Relaxed crystal structures

Ga2TaSe5 (P63/mmc), relaxed in r2SCAN+rVV10:
{"group": "P6_3/mmc", "cell": {"a": 3.621, "c": 31.291}, "sites": [["Ga", "4f", "1/3", "2/3", 0.6932], ["Ta", "2a", 0, 0, 0], ["Se", "2c", "1/3", "2/3", 0.25], ["Se", "4e", 0, 0, 0.1521], ["Se", "4f", "1/3", "2/3", 0.0504]]}

Ga2TaSe5 (C2), relaxed in r2SCAN+rVV10:
{"group": "C2", "cell": {"a": 6.756, "b": 11.682, "c": 19.748, "beta": 93.9}, "sites": [["Ga", "2a", 0, 0, 0], ["Ga", "2a", 0, 0.3336, 0], ["Ga", "4c", 0.1962, 0.166, 0.1833], ["Ga", "4c", 0.2063, 0.4957, 0.1834], ["Ga", "4c", 0.2063, 0.8364, 0.1824], ["Ta", "2b", 0, 0.2689, 0.5], ["Ta", "2b", 0, 0.7703, 0.5], ["Ta", "4c", 0.2491, 0.5181, 0.5], ["Se", "4c", 0.0164, 0.1016, 0.5851], ["Se", "4c", 0.0167, 0.6036, 0.5854], ["Se", "4c", 0.1156, 0.8305, 0.7623], ["Se", "4c", 0.1181, 0.5006, 0.7622], ["Se", "4c", 0.1247, 0.1671, 0.7628], ["Se", "4c", 0.1759, 0.5036, 0.0654], ["Se", "4c", 0.1758, 0.8294, 0.0644], ["Se", "4c", 0.1868, 0.1664, 0.0652], ["Se", "4c", 0.2315, 0.3525, 0.4138], ["Se", "4c", 0.2332, 0.8523, 0.4134]]}

Ga2TaSe5 (P1), relaxed in r2SCAN+rVV10:
{"group": "P1", "cell": {"a": 6.819, "b": 6.821, "c": 19.164, "alpha": 96.77, "beta": 85.35, "gamma": 119.8}, "sites": [["Ta", "1a", 0.0833, 0.25, 0], ["Ta", "1a", 0.5562, 0.2614, -0.0033], ["Ta", "1a", 0.0628, 0.7536, -0.0023], ["Ta", "1a", 0.5615, 0.7323, -0.0021], ["Se", "1a", 0.3949, 0.4437, 0.0904], ["Se", "1a", 0.8926, 0.4385, 0.0814], ["Se", "1a", 0.3951, 0.9421, 0.0811], ["Se", "1a", 0.889, 0.9397, 0.0859], ["Se", "1a", 0.4052, 0.3903, 0.9052], ["Se", "1a", 0.9129, 0.3835, 0.9114], ["Se", "1a", 0.4039, 0.9, 0.9095], ["Se", "1a", 0.9008, 0.8907, 0.9121], ["Se", "1a", 0.0555, -0.1646, 0.2477], ["Se", "1a", 0.3777, 0.5221, 0.2649], ["Se", "1a", 0.7095, 0.1636, 0.2438], ["Ga", "1a", 0.7248, 0.5135, 0.2859], ["Ga", "1a", 0.0286, 0.165, 0.2868], ["Se", "1a", 0.3725, -0.1707, 0.3986], ["Se", "1a", 0.6937, 0.5013, 0.4169], ["Se", "1a", 0.0399, 0.1787, 0.4176], ["Ga", "1a", 0.6894, -0.1485, 0.4522], ["Ga", "1a", 0.0437, 0.5354, 0.4512], ["Se", "1a", 0.3571, 0.2282, 0.5694], ["Se", "1a", 0.6783, -0.0938, 0.5815], ["Se", "1a", 0.006, 0.5612, 0.5807], ["Ga", "1a", 0.0327, -0.0677, 0.6175], ["Ga", "1a", 0.3417, 0.5562, 0.6141], ["Se", "1a", 0.651, 0.2633, 0.733], ["Se", "1a", -0.0091, -0.0678, 0.7472], ["Se", "1a", 0.3336, 0.5907, 0.7437], ["Ga", "1a", 0.3475, 0.9518, 0.7825], ["Ga", "1a", 0.9669, 0.2861, 0.7813]]}

Ga2TaSe5 (P-1), relaxed in r2SCAN+rVV10:
{"group": "P-1", "cell": {"a": 6.497, "b": 9.94, "c": 12.666, "alpha": 89.77, "beta": 89.56, "gamma": 109.27}, "sites": [["Ta", "2i", 0.5821, 0.2251, 0.0046], ["Ta", "2i", 0.2687, 0.4138, -0.0047], ["Se", "2i", 0.9448, 0.2184, 0.1012], ["Se", "2i", 0.5352, 0.3937, 0.1409], ["Se", "2i", 0.1188, 0.597, 0.108], ["Se", "2i", 0.7298, 0.7945, 0.1186], ["Se", "2i", 0.3441, -0.0043, 0.1021], ["Ga", "2i", 0.9523, 0.2152, 0.2931], ["Ga", "2i", 0.1391, 0.5892, 0.3097], ["Ga", "2i", 0.7182, 0.7916, 0.3146], ["Ga", "2i", 0.3347, 0.0092, 0.2919], ["Se", "2i", 0.2828, 0.2106, 0.3641], ["Se", "2i", 0.8429, 0.3978, 0.3669], ["Se", "2i", 0.4703, 0.5787, 0.3712], ["Se", "2i", 0.074, 0.8012, 0.3746], ["Se", "2i", 0.6707, 0.0077, 0.3727]]}

Ga2TaSe5 (P1), relaxed in r2SCAN+rVV10:
{"group": "P1", "cell": {"a": 6.845, "b": 6.804, "c": 19.918, "alpha": 92.78, "beta": 93.31, "gamma": 120.08}, "sites": [["Ta", "1a", 0.3333, 0.3333, 0], ["Ta", "1a", 0.8308, 0.3335, 0.0002], ["Ta", "1a", 0.3345, 0.8385, 0.0004], ["Ta", "1a", 0.8336, 0.8363, -0.0001], ["Se", "1a", 0.1927, 0.028, 0.0854], ["Se", "1a", 0.6942, 0.0278, 0.0855], ["Se", "1a", 0.1934, 0.5276, 0.0842], ["Se", "1a", 0.6937, 0.5288, 0.0846], ["Se", "1a", 0.1392, -0.0239, 0.9147], ["Se", "1a", 0.6392, -0.0235, 0.9149], ["Se", "1a", 0.1398, 0.4775, 0.9162], ["Se", "1a", 0.6396, 0.4768, 0.9154], ["Se", "1a", -0.0685, -0.0907, 0.256], ["Se", "1a", 0.2466, 0.586, 0.2667], ["Se", "1a", 0.5582, 0.2234, 0.2478], ["Ga", "1a", 0.6098, 0.5803, 0.286], ["Ga", "1a", 0.8908, 0.2249, 0.2853], ["Ga", "1a", 0.2872, 0.6437, 0.388], ["Se", "1a", 0.3188, 0.0028, 0.4278], ["Se", "1a", 0.6257, 0.6226, 0.4159], ["Se", "1a", -0.0631, 0.312, 0.4155], ["Ga", "1a", 0.9616, -0.0116, 0.4473], ["Ga", "1a", 0.3689, 0.0165, 0.5525], ["Se", "1a", 0.0117, 1.0022, 0.5719], ["Se", "1a", 0.7047, 0.3821, 0.584], ["Se", "1a", 0.3933, 0.6929, 0.5843], ["Ga", "1a", 0.0434, 0.3612, 0.6119], ["Ga", "1a", 0.7213, 0.425, 0.7139], ["Ga", "1a", 0.4404, 0.7803, 0.7145], ["Se", "1a", 0.4004, 0.0961, 0.7444], ["Se", "1a", 0.0845, 0.4193, 0.7332], ["Se", "1a", 0.7735, 0.7825, 0.7514]]}

Ga2TaSe5 (P1), relaxed in r2SCAN+rVV10:
{"group": "P1", "cell": {"a": 6.83, "b": 6.838, "c": 37.977, "alpha": 90.34, "beta": 90.2, "gamma": 120.16}, "sites": [["Ta", "1a", 0.3333, 0.3333, 0], ["Ta", "1a", 0.8404, 0.3553, -0.001], ["Ta", "1a", 0.3089, 0.8198, -0.001], ["Ta", "1a", 0.8433, 0.8204, -0.0007], ["Se", "1a", 0.1697, 0.0033, 0.0439], ["Se", "1a", 0.6672, 0.0014, 0.0393], ["Se", "1a", 0.1671, 0.4998, 0.0438], ["Se", "1a", 0.6662, 0.5014, 0.0443], ["Se", "1a", 0.1672, 0.0012, 0.9545], ["Se", "1a", 0.6637, -0.0044, 0.9577], ["Se", "1a", 0.1627, 0.4911, 0.9545], ["Se", "1a", 0.6587, 0.4978, 0.9544], ["Ta", "1a", 0.3332, 0.3374, 0.168], ["Ta", "1a", 0.8392, 0.327, 0.1687], ["Ta", "1a", 0.3535, 0.8476, 0.1686], ["Ta", "1a", 0.8387, 0.8544, 0.1687], ["Se", "1a", 0.0049, 0.1723, 0.1227], ["Se", "1a", 0.5064, 0.1741, 0.1239], ["Se", "1a", 0.0043, 0.6722, 0.1259], ["Se", "1a", 0.5062, 0.6718, 0.1239], ["Se", "1a", 0.0133, 0.1791, 0.2137], ["Se", "1a", 0.51, 0.1815, 0.2124], ["Se", "1a", 0.0112, 0.6781, 0.2104], ["Se", "1a", 0.5107, 0.673, 0.2124], ["Se", "1a", 0.3231, 0.3221, 0.2926], ["Se", "1a", 0.645, -0.0054, 0.2912], ["Se", "1a", 0.9674, 0.6454, 0.2916], ["Ga", "1a", -0.0194, -0.0038, 0.3095], ["Ga", "1a", 0.3157, 0.6542, 0.3092], ["Se", "1a", 0.6578, 0.3392, 0.3709], ["Se", "1a", 0.9726, 0.9749, 0.3755], ["Se", "1a", 0.3274, 0.6581, 0.3752], ["Ga", "1a", 0.3354, 0.0097, 0.3908], ["Ga", "1a", -0.0266, 0.3209, 0.3917], ["Se", "1a", 0.6607, 0.6646, 0.4539], ["Se", "1a", 0.3035, -0.0141, 0.4565], ["Se", "1a", 0.9819, 0.3369, 0.4574], ["Ga", "1a", 0.6449, -0.0186, 0.4742], ["Ga", "1a", 0.3329, 0.3447, 0.4738], ["Se", "1a", -0.0124, 0.6702, 0.5362], ["Se", "1a", 0.6594, 0.9918, 0.5398], ["Se", "1a", 0.3067, 0.3107, 0.5394], ["Ga", "1a", 0.3037, 0.654, 0.5565], ["Ga", "1a", 0.6678, 0.3427, 0.5563], ["Se", "1a", -0.0087, -0.0017, 0.6187], ["Se", "1a", 0.3142, 0.6702, 0.6221], ["Se", "1a", 0.6348, 0.318, 0.6219], ["Ga", "1a", 0.6641, 0.6776, 0.6387], ["Ga", "1a", -0.0215, 0.3155, 0.6394], ["Se", "1a", 0.314, 0.007, 0.7003], ["Se", "1a", 0.6333, 0.6441, 0.7042], ["Se", "1a", -0.0102, 0.328, 0.7053], ["Ga", "1a", 0.6296, -0.0117, 0.7202], ["Ga", "1a", -0.0035, 0.6806, 0.7212], ["Se", "1a", 0.3105, 0.3286, 0.7926], ["Se", "1a", 0.6327, 0.0118, 0.7852], ["Se", "1a", 0.9535, 0.6498, 0.786], ["Ga", "1a", 0.9539, 0.991, 0.807], ["Ga", "1a", 0.3023, 0.6726, 0.8072], ["Se", "1a", 0.7037, 0.3365, 0.8677], ["Se", "1a", 0.991, 0.9721, 0.8704], ["Se", "1a", 0.3221, 0.6599, 0.871], ["Ga", "1a", 0.3566, 0.3215, 0.8596], ["Ga", "1a", 0.6653, 0.0075, 0.8938]]}

Ga2TaSe5 (P1), relaxed in r2SCAN+rVV10:
{"group": "P1", "cell": {"a": 6.793, "b": 11.906, "c": 20.095, "alpha": 89.88, "beta": 83.15, "gamma": 89.91}, "sites": [["Ga", "1a", 0, 0, 0], ["Ga", "1a", 0.0227, 0.4979, 0.4124], ["Ga", "1a", 0.0503, 0.1682, 0.4144], ["Ga", "1a", 0.1108, 0.8269, 0.1595], ["Ga", "1a", 0.1515, 0.4955, 0.0881], ["Ga", "1a", 0.3705, 0.8263, 0.3239], ["Ga", "1a", 0.4116, 0.4941, 0.2525], ["Ga", "1a", 0.4701, 0.1538, 0.9981], ["Ga", "1a", 0.4978, 0.8224, 0.9991], ["Ga", "1a", 0.5246, 0.3202, 0.4117], ["Ga", "1a", 0.5525, 0.652, 0.4134], ["Ga", "1a", 0.6104, 0.9945, 0.1592], ["Ga", "1a", 0.6516, 0.3274, 0.0877], ["Ga", "1a", 0.8715, 0.9942, 0.3234], ["Ga", "1a", 0.9122, 0.3265, 0.2519], ["Ga", "1a", 0.9718, 0.6699, 0.9971], ["Ta", "1a", 0.2228, 0.8525, 0.7047], ["Ta", "1a", 0.2237, 0.352, 0.7075], ["Ta", "1a", 0.471, 0.1032, 0.7041], ["Ta", "1a", 0.4746, 0.602, 0.707], ["Ta", "1a", 0.7223, 0.3525, 0.7068], ["Ta", "1a", 0.7253, 0.852, 0.7041], ["Ta", "1a", 0.9699, 0.6034, 0.7074], ["Ta", "1a", 0.9752, 0.1021, 0.7045], ["Se", "1a", 0.0034, 0.2705, 0.6225], ["Se", "1a", 0.0035, 0.7678, 0.6206], ["Se", "1a", 0.0491, 0.8212, 0.2807], ["Se", "1a", 0.0572, 0.4997, 0.2873], ["Se", "1a", 0.0763, 0.1619, 0.288], ["Se", "1a", 0.156, 0.1655, 0.9604], ["Se", "1a", 0.1564, 0.5028, 0.9722], ["Se", "1a", 0.1748, 0.8334, 0.9554], ["Se", "1a", 0.1918, 0.5192, 0.7911], ["Se", "1a", 0.1931, 0.0181, 0.789], ["Se", "1a", 0.2497, 0.5197, 0.625], ["Se", "1a", 0.2525, 0.0183, 0.6196], ["Se", "1a", 0.3494, 0.4879, 0.4531], ["Se", "1a", 0.3648, 0.1564, 0.452], ["Se", "1a", 0.3679, 0.8184, 0.4397], ["Se", "1a", 0.4434, 0.2672, 0.791], ["Se", "1a", 0.4446, 0.7699, 0.7889], ["Se", "1a", 0.4464, 0.1604, 0.1243], ["Se", "1a", 0.4645, 0.8211, 0.1242], ["Se", "1a", 0.4731, 0.4999, 0.1312], ["Se", "1a", 0.5022, 0.2712, 0.6215], ["Se", "1a", 0.5025, 0.7675, 0.6212], ["Se", "1a", 0.5491, 0.9989, 0.2805], ["Se", "1a", 0.5583, 0.3199, 0.2867], ["Se", "1a", 0.5761, 0.6594, 0.2872], ["Se", "1a", 0.654, 0.3203, 0.972], ["Se", "1a", 0.6568, 0.6578, 0.9597], ["Se", "1a", 0.6753, 0.9902, 0.9584], ["Se", "1a", 0.6925, 0.0191, 0.7866], ["Se", "1a", 0.692, 0.5177, 0.7919], ["Se", "1a", 0.7522, 0.0197, 0.6204], ["Se", "1a", 0.752, 0.5186, 0.6225], ["Se", "1a", 0.8458, 0.3311, 0.4561], ["Se", "1a", 0.8668, 0.0009, 0.4391], ["Se", "1a", 0.8667, 0.664, 0.451], ["Se", "1a", 0.9427, 0.267, 0.7903], ["Se", "1a", 0.9428, 0.7707, 0.7901], ["Se", "1a", 0.9461, 0.663, 0.1235], ["Se", "1a", 0.9652, 0.0009, 0.1249], ["Se", "1a", 0.9737, 0.3223, 0.1307]]}

Ga2TaSe5 (Pc), relaxed in r2SCAN+rVV10:
{"group": "Pc", "cell": {"a": 6.809, "b": 20.131, "c": 6.828, "beta": 119.93}, "sites": [["Ga", "2a", 0, 0.1133, 0], ["Ga", "2a", 0.3054, 0.116, 0.6159], ["Ga", "2a", 0.3824, 0.2145, 0.0061], ["Ga", "2a", 0.6875, 0.2149, 0.6192], ["Ta", "2a", 0.3349, 0.4989, 0.1468], ["Ta", "2a", 0.8312, 0.4998, 0.1449], ["Se", "2a", -0.0005, 0.4167, 0.9785], ["Se", "2a", 0.0022, 0.4175, 0.4806], ["Se", "2a", 0.0173, 0.2367, 0.9929], ["Se", "2a", 0.3377, 0.2396, 0.6337], ["Se", "2a", 0.3515, 0.0912, 0.9882], ["Se", "2a", 0.4996, 0.4159, 0.977], ["Se", "2a", 0.5001, 0.4162, 0.4811], ["Se", "2a", 0.6679, 0.0914, 0.6281], ["Se", "2a", 0.6978, 0.2634, 0.3129], ["Se", "2a", 0.9929, 0.0653, 0.3099]]}
